Relaxed structures: Pnna GeAsSe(001) on Fd-3m MgSc2S4(100)

2 cells of GeAsSe(001) on 2 of MgSc2S4(100), with [010] along [001]; the film is strained by +4.4% and +4.4% in the plane and −5.0% along its normal. The learned potential PET-MAD placed the film on the substrate, for up to three pairs of terminations. DFT then relaxed up to 6 Å on each side of the interface, with the rest of the substrate held and the rest of the film rigid, and the same atoms of each slab alone.

The strained slab of Pnna GeAsSe(001) alone (32 As, 32 Ge and 32 Se atoms), relaxed in r2SCAN+rVV10:
96
Lattice="7.5195 7.5195 0 -7.5195 7.5195 0 0 0 33.6" pbc="T T F"
Se 1.133 3.727 6.674
Se 2.169 7.373 6.675
Se -2.626 7.487 6.674
Se -1.59 11.133 6.676
As -2.761 3.682 6.97
As -6.52 7.442 6.969
As 6.058 7.418 6.97
As 2.298 11.178 6.971
Ge 1.65 5.55 8.119
Ge -2.109 9.309 8.119
Ge 1.442 1.995 8.31
Ge -2.318 5.755 8.31
Ge 1.859 9.104 8.312
Ge -1.901 12.864 8.312
Ge 5.409 9.31 8.518
Ge 1.65 13.071 8.518
As 3.548 4.905 9.664
As -0.248 6.193 9.665
As -0.212 8.665 9.665
As -4.007 9.953 9.664
Se -0.284 2.344 9.943
Se -4.044 6.105 9.943
Se 3.585 8.755 9.945
Se -0.175 12.517 9.944
Se -2.174 4.168 12.378
Se 5.477 6.932 12.376
Se -5.934 7.928 12.378
Se 1.717 10.692 12.376
As 1.63 4.299 12.606
As 1.675 6.787 12.609
As -2.13 8.059 12.606
As -2.085 10.547 12.609
Ge 7.289 7.435 13.839
Ge 3.53 11.194 13.839
Ge -0.422 3.862 13.991
Ge 3.724 7.247 13.99
Ge -4.182 7.622 13.991
Ge -0.036 11.006 13.99
Ge 3.534 3.671 14.141
Ge -0.226 7.43 14.141
As -0.868 1.824 15.369
As -4.627 5.584 15.369
As 4.168 9.289 15.377
As 0.409 13.049 15.377
Se 4.069 5.484 15.596
Se -0.766 5.623 15.599
Se 0.309 9.244 15.596
Se -4.525 9.383 15.599
Se 1.117 3.741 18.017
Se 2.188 7.367 18.021
Se -2.643 7.501 18.017
Se -1.572 11.127 18.021
As -2.751 3.703 18.234
As 6.042 7.411 18.232
As -6.51 7.463 18.234
As 2.283 11.171 18.232
Ge 1.646 5.553 19.473
Ge -2.113 9.313 19.473
Ge 1.45 1.978 19.625
Ge -2.31 5.738 19.625
Ge 1.842 9.132 19.625
Ge -1.918 12.892 19.625
Ge 5.405 9.316 19.769
Ge 1.646 13.076 19.769
As 3.552 4.918 21.003
As -0.257 6.191 21.001
As -0.208 8.678 21.003
As -4.017 9.951 21.001
Se -0.301 2.289 21.236
Se -4.061 6.049 21.236
Se 3.595 8.819 21.236
Se -0.165 12.578 21.236
Se -2.167 4.231 23.654
Se 5.467 6.884 23.656
Se -5.927 7.99 23.654
Se 1.708 10.643 23.656
As 1.63 4.316 23.941
As 1.673 6.796 23.939
As -2.129 8.076 23.941
As -2.087 10.556 23.939
Ge 7.291 7.436 25.082
Ge 3.531 11.196 25.082
Ge -0.439 3.884 25.294
Ge 3.741 7.23 25.294
Ge -4.199 7.644 25.294
Ge -0.019 10.99 25.294
Ge 3.534 3.677 25.477
Ge -0.226 7.436 25.477
As -0.881 1.807 26.63
As -4.641 5.567 26.63
As 4.182 9.309 26.632
As 0.422 13.069 26.632
Se 4.027 5.495 26.929
Se -0.727 5.621 26.93
Se 0.267 9.255 26.929
Se -4.487 9.381 26.93
